Relaxed structures from a DFT study of SiBr4 adsorbed on Ir(111), with a quarter layer of O in fcc hollows (2×2)

They can include metastable forms and reference structures, such as a clean host or a free molecule. Learned potentials proposed many of the starting structures, and made any amorphous part.

A slab (Br4Ir64O4Si), relaxed in r2SCAN+rVV10 with the first 32 atoms held:
73
Lattice="10.8437 0 0 -5.4218 9.3909 0 0 0 29" pbc="T T F"
Ir 0 1.565 5
Ir 2.711 1.565 5
Ir 5.422 1.565 5
Ir 8.133 1.565 5
Ir -1.355 3.913 5
Ir 1.355 3.913 5
Ir 4.066 3.913 5
Ir 6.777 3.913 5
Ir -2.711 6.261 5
Ir 0 6.261 5
Ir 2.711 6.261 5
Ir 5.422 6.261 5
Ir -4.066 8.608 5
Ir -1.355 8.608 5
Ir 1.355 8.608 5
Ir 4.066 8.608 5
Ir 1.355 0.783 7.213
Ir 4.066 0.783 7.213
Ir 6.777 0.783 7.213
Ir 9.488 0.783 7.213
Ir 0 3.13 7.213
Ir 2.711 3.13 7.213
Ir 5.422 3.13 7.213
Ir 8.133 3.13 7.213
Ir -1.355 5.478 7.213
Ir 1.355 5.478 7.213
Ir 4.066 5.478 7.213
Ir 6.777 5.478 7.213
Ir -2.711 7.826 7.213
Ir 0 7.826 7.213
Ir 2.711 7.826 7.213
Ir 5.422 7.826 7.213
Ir 0.01 0.003 9.38
Ir 2.718 0.001 9.386
Ir -1.326 2.341 9.415
Ir 1.358 2.338 9.417
Ir 4.04 2.352 9.431
Ir 6.778 2.354 9.377
Ir -2.699 4.695 9.383
Ir 0 4.689 9.433
Ir 2.717 4.677 9.414
Ir 5.411 4.691 9.394
Ir -1.342 7.035 9.416
Ir 1.351 7.032 9.391
Ir 4.072 7.04 9.395
Ir -4.055 7.07 9.397
Ir 0.006 9.389 9.366
Ir 2.713 9.39 9.362
Ir 2.748 6.292 11.54
Ir 1.374 8.593 11.535
Ir -0.002 1.597 11.638
Ir 5.511 1.585 11.603
Ir 8.04 1.598 11.605
Ir -1.375 3.924 11.618
Ir 4.062 3.943 11.64
Ir 6.78 3.87 11.594
Ir -2.679 6.319 11.601
Ir 0.016 6.311 11.591
Ir 5.395 6.316 11.605
Ir 4.059 8.543 11.619
Ir -4.061 8.597 11.603
Ir -1.333 8.561 11.606
Ir 2.703 1.616 11.666
Ir 1.347 3.934 11.673
O 4.18 0.759 12.826
O 9.371 0.758 12.826
O 6.793 5.484 12.834
O 0.267 6.279 13.627
Br 1.367 0.597 13.746
Si 0.656 4.717 13.777
Br 4.427 3.83 14.05
Br -1.508 3.792 14.159
Br 1.502 4.337 15.783

A slab (Br4Ir64O4Si), relaxed in rev-vdW-DF2 with the first 32 atoms held:
73
Lattice="10.9141 0 0 -5.4571 9.4519 0 0 0 29.1885" pbc="T T F"
Ir 0 1.575 5.033
Ir 2.729 1.575 5.033
Ir 5.457 1.575 5.033
Ir 8.186 1.575 5.033
Ir -1.364 3.938 5.033
Ir 1.364 3.938 5.033
Ir 4.092 3.938 5.033
Ir 6.821 3.938 5.033
Ir -2.729 6.302 5.033
Ir 0 6.302 5.033
Ir 2.729 6.302 5.033
Ir 5.457 6.302 5.033
Ir -4.092 8.664 5.033
Ir -1.364 8.664 5.033
Ir 1.364 8.664 5.033
Ir 4.092 8.664 5.033
Ir 1.364 0.788 7.26
Ir 4.092 0.788 7.26
Ir 6.821 0.788 7.26
Ir 9.55 0.788 7.26
Ir 0 3.15 7.26
Ir 2.729 3.15 7.26
Ir 5.457 3.15 7.26
Ir 8.186 3.15 7.26
Ir -1.364 5.514 7.26
Ir 1.364 5.514 7.26
Ir 4.092 5.514 7.26
Ir 6.821 5.514 7.26
Ir -2.729 7.877 7.26
Ir 0 7.877 7.26
Ir 2.729 7.877 7.26
Ir 5.457 7.877 7.26
Ir 0.008 0.004 9.443
Ir 2.735 0.001 9.45
Ir 5.463 -0.001 9.428
Ir 8.187 -0.001 9.424
Ir 6.821 2.37 9.444
Ir -2.717 4.726 9.445
Ir -1.339 2.359 9.472
Ir 1.366 2.353 9.483
Ir 4.069 2.369 9.487
Ir -0.001 4.721 9.493
Ir 2.734 4.708 9.477
Ir 5.445 4.722 9.455
Ir -4.082 7.116 9.457
Ir -1.352 7.082 9.482
Ir 1.358 7.075 9.453
Ir 4.1 7.087 9.458
Ir 2.763 6.333 11.617
Ir 1.383 8.648 11.61
Ir -0.006 1.602 11.701
Ir 2.73 1.619 11.726
Ir 5.54 1.59 11.676
Ir 8.099 1.602 11.679
Ir -1.383 3.946 11.69
Ir 6.826 3.898 11.667
Ir 1.359 3.954 11.742
Ir 4.088 3.968 11.715
Ir -2.701 6.356 11.673
Ir 0.016 6.351 11.67
Ir 5.434 6.354 11.677
Ir -1.341 8.624 11.68
Ir 4.085 8.603 11.693
Ir -4.088 8.653 11.678
O 4.208 0.761 12.927
O 9.433 0.759 12.922
O 6.839 5.518 12.928
O 0.274 6.309 13.717
Br 1.374 0.547 13.85
Si 0.674 4.734 13.865
Br 4.459 3.853 14.136
Br -1.51 3.805 14.247
Br 1.527 4.351 15.889

A slab (Br4Ir64O4Si), relaxed in vdW-DF2 with the first 32 atoms held:
73
Lattice="11.2731 0 0 -5.6365 9.7628 0 0 0 30.1484" pbc="T T F"
Ir 0 1.627 5.198
Ir 2.818 1.627 5.198
Ir 5.637 1.627 5.198
Ir 8.455 1.627 5.198
Ir -1.409 4.068 5.198
Ir 1.409 4.068 5.198
Ir 4.227 4.068 5.198
Ir 7.045 4.068 5.198
Ir -2.818 6.509 5.198
Ir 0 6.509 5.198
Ir 2.818 6.509 5.198
Ir 5.637 6.509 5.198
Ir -4.227 8.949 5.198
Ir -1.409 8.949 5.198
Ir 1.409 8.949 5.198
Ir 4.227 8.949 5.198
Ir 1.409 0.814 7.499
Ir 4.227 0.814 7.499
Ir 7.045 0.814 7.499
Ir 9.864 0.814 7.499
Ir 0 3.254 7.499
Ir 2.818 3.254 7.499
Ir 5.637 3.254 7.499
Ir 8.455 3.254 7.499
Ir -1.409 5.695 7.499
Ir 1.409 5.695 7.499
Ir 4.227 5.695 7.499
Ir 7.045 5.695 7.499
Ir -2.818 8.136 7.499
Ir 0 8.136 7.499
Ir 2.818 8.136 7.499
Ir 5.637 8.136 7.499
Ir 5.636 0 9.726
Ir 7.043 2.444 9.75
Ir 1.397 7.303 9.747
Ir 2.826 9.761 9.725
Ir 0.027 0.002 9.764
Ir 2.81 0 9.777
Ir -1.399 2.444 9.751
Ir 1.408 2.436 9.764
Ir 4.216 2.455 9.765
Ir -2.811 4.878 9.755
Ir -0.004 4.87 9.798
Ir 2.824 4.853 9.783
Ir 5.626 4.877 9.766
Ir -4.213 7.337 9.77
Ir -1.4 7.316 9.781
Ir 4.239 7.326 9.752
Ir 2.85 6.544 11.981
Ir 1.432 8.926 11.986
Ir 5.734 1.633 12.082
Ir 8.346 1.649 12.089
Ir 0.081 1.665 12.075
Ir 2.702 1.71 12.102
Ir 7.045 3.92 12.074
Ir -1.43 4.055 12.059
Ir 4.209 4.088 12.108
Ir -2.692 6.591 12.067
Ir 0.023 6.57 12.059
Ir 5.518 6.596 12.075
Ir -1.383 8.87 12.077
Ir 4.209 8.861 12.088
Ir -4.218 8.951 12.127
Ir 1.391 4.073 12.195
O 7.066 5.693 13.121
O 4.231 0.826 13.224
O 9.833 0.822 13.247
O 0.307 6.47 14.153
Si 0.716 4.9 14.36
Br 4.657 3.978 14.6
Br -4.232 8.94 14.648
Br -1.516 3.92 14.742
Br 1.621 4.566 16.397

A slab (Br4Ir64O4Si), relaxed in rev-vdW-DF2 with the first 32 atoms held:
73
Lattice="10.9141 0 0 -5.4571 9.4519 0 0 0 29.1885" pbc="T T F"
Ir 0 1.575 5.033
Ir 2.729 1.575 5.033
Ir 5.457 1.575 5.033
Ir 8.186 1.575 5.033
Ir -1.364 3.938 5.033
Ir 1.364 3.938 5.033
Ir 4.092 3.938 5.033
Ir 6.821 3.938 5.033
Ir -2.729 6.302 5.033
Ir 0 6.302 5.033
Ir 2.729 6.302 5.033
Ir 5.457 6.302 5.033
Ir -4.092 8.664 5.033
Ir -1.364 8.664 5.033
Ir 1.364 8.664 5.033
Ir 4.092 8.664 5.033
Ir 1.364 0.788 7.26
Ir 4.092 0.788 7.26
Ir 6.821 0.788 7.26
Ir 9.55 0.788 7.26
Ir 0 3.15 7.26
Ir 2.729 3.15 7.26
Ir 5.457 3.15 7.26
Ir 8.186 3.15 7.26
Ir -1.364 5.514 7.26
Ir 1.364 5.514 7.26
Ir 4.092 5.514 7.26
Ir 6.821 5.514 7.26
Ir -2.729 7.877 7.26
Ir 0 7.877 7.26
Ir 2.729 7.877 7.26
Ir 5.457 7.877 7.26
Ir 4.095 2.359 9.433
Ir 6.823 2.36 9.45
Ir -2.719 4.724 9.445
Ir 5.456 4.723 9.428
Ir 2.73 9.447 9.445
Ir -1.357 2.37 9.453
Ir 1.368 2.37 9.479
Ir -0.013 4.718 9.489
Ir 2.715 4.733 9.475
Ir -4.085 7.1 9.459
Ir -1.383 7.091 9.458
Ir 1.352 7.08 9.46
Ir 4.104 7.095 9.465
Ir -2.732 9.447 9.461
Ir 0.022 9.429 9.466
Ir 5.458 9.44 9.481
Ir 4.089 3.937 11.625
Ir 2.754 6.269 11.629
Ir 0.073 1.607 11.672
Ir 2.714 1.589 11.681
Ir 5.505 1.6 11.706
Ir 8.108 1.613 11.687
Ir -1.385 3.918 11.687
Ir 1.415 3.91 11.692
Ir 6.786 3.875 11.69
Ir -2.706 6.325 11.675
Ir -0.026 6.292 11.716
Ir 5.452 6.29 11.662
Ir -1.353 8.611 11.683
Ir 1.348 8.644 11.659
Ir 4.149 8.634 11.709
Ir -4.07 8.662 11.729
O 4.116 0.796 12.946
O 9.558 0.89 12.905
O 6.816 5.479 12.946
O 1.423 4.206 13.742
Br 2.722 7.783 13.743
Si 0.229 5.312 13.835
Br -4.073 8.649 14.182
Br -1.626 3.895 14.263
Br 0.268 6.471 15.751

A slab (Br4Ir64O4Si), relaxed in vdW-DF2 with the first 32 atoms held:
73
Lattice="11.2731 0 0 -5.6365 9.7628 0 0 0 30.1484" pbc="T T F"
Ir 0 1.627 5.198
Ir 2.818 1.627 5.198
Ir 5.637 1.627 5.198
Ir 8.455 1.627 5.198
Ir -1.409 4.068 5.198
Ir 1.409 4.068 5.198
Ir 4.227 4.068 5.198
Ir 7.045 4.068 5.198
Ir -2.818 6.509 5.198
Ir 0 6.509 5.198
Ir 2.818 6.509 5.198
Ir 5.637 6.509 5.198
Ir -4.227 8.949 5.198
Ir -1.409 8.949 5.198
Ir 1.409 8.949 5.198
Ir 4.227 8.949 5.198
Ir 1.409 0.814 7.499
Ir 4.227 0.814 7.499
Ir 7.045 0.814 7.499
Ir 9.864 0.814 7.499
Ir 0 3.254 7.499
Ir 2.818 3.254 7.499
Ir 5.637 3.254 7.499
Ir 8.455 3.254 7.499
Ir -1.409 5.695 7.499
Ir 1.409 5.695 7.499
Ir 4.227 5.695 7.499
Ir 7.045 5.695 7.499
Ir -2.818 8.136 7.499
Ir 0 8.136 7.499
Ir 2.818 8.136 7.499
Ir 5.637 8.136 7.499
Ir 4.225 2.435 9.727
Ir -2.803 4.878 9.746
Ir 5.636 4.881 9.722
Ir 0.013 9.742 9.74
Ir -1.404 2.444 9.764
Ir 7.043 2.438 9.755
Ir 1.406 2.451 9.786
Ir -0.016 4.876 9.794
Ir 2.801 4.89 9.782
Ir -4.216 7.338 9.766
Ir -1.429 7.325 9.754
Ir 1.395 7.309 9.76
Ir 4.241 7.329 9.763
Ir -2.826 9.759 9.773
Ir 2.825 9.755 9.755
Ir 5.634 9.751 9.818
Ir 4.225 4.061 11.994
Ir 2.854 6.487 12.007
Ir 5.613 6.492 12.03
Ir 1.382 8.922 11.992
Ir 0.141 1.694 12.08
Ir 2.768 1.675 12.075
Ir 5.71 1.668 12.102
Ir 8.311 1.675 12.082
Ir 7.007 3.949 12.099
Ir -1.43 4.039 12.055
Ir 1.477 4.048 12.089
Ir -2.739 6.553 12.074
Ir -1.374 8.812 12.102
Ir 4.275 8.814 12.119
Ir -4.193 8.947 12.134
Ir -0.01 6.498 12.159
O 9.859 0.888 13.153
O 4.251 0.802 13.25
O 7.059 5.648 13.262
O 1.463 4.399 14.19
Si 0.294 5.532 14.329
Br 3.362 7.698 14.381
Br -4.137 8.967 14.66
Br -1.631 4.09 14.769
Br 0.373 6.733 16.247

A slab (Ir64O4), relaxed in rev-vdW-DF2 with the first 32 atoms held:
68
Lattice="10.9141 0 0 -5.4571 9.4519 0 0 0 29.1885" pbc="T T F"
Ir 0 1.575 5.033
Ir 2.729 1.575 5.033
Ir 5.457 1.575 5.033
Ir 8.186 1.575 5.033
Ir -1.364 3.938 5.033
Ir 1.364 3.938 5.033
Ir 4.092 3.938 5.033
Ir 6.821 3.938 5.033
Ir -2.729 6.302 5.033
Ir 0 6.302 5.033
Ir 2.729 6.302 5.033
Ir 5.457 6.302 5.033
Ir -4.092 8.664 5.033
Ir -1.364 8.664 5.033
Ir 1.364 8.664 5.033
Ir 4.092 8.664 5.033
Ir 1.364 0.788 7.26
Ir 4.092 0.788 7.26
Ir 6.821 0.788 7.26
Ir 9.55 0.788 7.26
Ir 0 3.15 7.26
Ir 2.729 3.15 7.26
Ir 5.457 3.15 7.26
Ir 8.186 3.15 7.26
Ir -1.364 5.514 7.26
Ir 1.364 5.514 7.26
Ir 4.092 5.514 7.26
Ir 6.821 5.514 7.26
Ir -2.729 7.877 7.26
Ir 0 7.877 7.26
Ir 2.729 7.877 7.26
Ir 5.457 7.877 7.26
Ir -1.355 2.365 9.441
Ir 4.099 2.364 9.443
Ir -2.721 4.723 9.443
Ir 2.733 4.725 9.442
Ir 5.46 4.721 9.444
Ir -4.081 7.087 9.44
Ir -2.72 9.443 9.44
Ir 0.008 9.448 9.443
Ir 2.732 9.444 9.442
Ir -5.452 9.45 9.433
Ir 1.365 2.35 9.464
Ir 6.827 2.361 9.47
Ir -0.002 4.758 9.485
Ir -1.346 7.079 9.516
Ir 1.333 7.074 9.489
Ir 4.106 7.096 9.466
Ir -1.351 3.933 11.632
Ir 1.384 3.891 11.623
Ir 4.057 3.96 11.639
Ir 2.784 6.309 11.624
Ir -4.092 8.665 11.635
Ir 1.383 8.664 11.63
Ir 0.045 1.583 11.697
Ir 2.691 1.597 11.707
Ir 5.504 1.603 11.71
Ir 8.135 1.61 11.716
Ir 6.821 3.887 11.709
Ir -2.737 6.319 11.683
Ir 5.426 6.324 11.707
Ir 4.113 8.623 11.697
Ir -1.385 8.667 11.678
Ir 0.011 6.292 11.767
O 9.542 0.795 12.95
O 4.104 0.816 12.968
O 6.805 5.493 12.97
O 0.146 6.359 13.536

A slab (Ir64O4), relaxed in vdW-DF2 with the first 32 atoms held:
68
Lattice="11.2731 0 0 -5.6365 9.7628 0 0 0 30.1484" pbc="T T F"
Ir 0 1.627 5.198
Ir 2.818 1.627 5.198
Ir 5.637 1.627 5.198
Ir 8.455 1.627 5.198
Ir -1.409 4.068 5.198
Ir 1.409 4.068 5.198
Ir 4.227 4.068 5.198
Ir 7.045 4.068 5.198
Ir -2.818 6.509 5.198
Ir 0 6.509 5.198
Ir 2.818 6.509 5.198
Ir 5.637 6.509 5.198
Ir -4.227 8.949 5.198
Ir -1.409 8.949 5.198
Ir 1.409 8.949 5.198
Ir 4.227 8.949 5.198
Ir 1.409 0.814 7.499
Ir 4.227 0.814 7.499
Ir 7.045 0.814 7.499
Ir 9.864 0.814 7.499
Ir 0 3.254 7.499
Ir 2.818 3.254 7.499
Ir 5.637 3.254 7.499
Ir 8.455 3.254 7.499
Ir -1.409 5.695 7.499
Ir 1.409 5.695 7.499
Ir 4.227 5.695 7.499
Ir 7.045 5.695 7.499
Ir -2.818 8.136 7.499
Ir 0 8.136 7.499
Ir 2.818 8.136 7.499
Ir 5.637 8.136 7.499
Ir -1.402 2.444 9.743
Ir 4.233 2.441 9.743
Ir -2.811 4.88 9.745
Ir 2.821 4.882 9.738
Ir 5.641 4.879 9.743
Ir -4.21 7.321 9.741
Ir -5.629 9.761 9.737
Ir -2.807 9.751 9.74
Ir 0.008 9.759 9.745
Ir 2.821 9.758 9.742
Ir 1.405 2.424 9.767
Ir 7.048 2.442 9.777
Ir -0.009 4.926 9.796
Ir -1.396 7.316 9.798
Ir 1.368 7.311 9.797
Ir 4.242 7.337 9.768
Ir 1.437 4.015 11.994
Ir -1.398 4.054 12.005
Ir 4.185 4.096 12.01
Ir 2.882 6.516 11.994
Ir -4.225 8.951 12.012
Ir 1.434 8.957 12.002
Ir 0.094 1.665 12.102
Ir 2.733 1.683 12.117
Ir 5.722 1.685 12.122
Ir 8.354 1.693 12.124
Ir 7.039 3.971 12.121
Ir -2.754 6.569 12.097
Ir 5.549 6.56 12.119
Ir -1.427 8.876 12.091
Ir 4.246 8.855 12.101
Ir -0.001 6.507 12.214
O 4.238 0.829 13.275
O 9.852 0.825 13.262
O 7.042 5.686 13.272
O 0.281 6.422 13.991
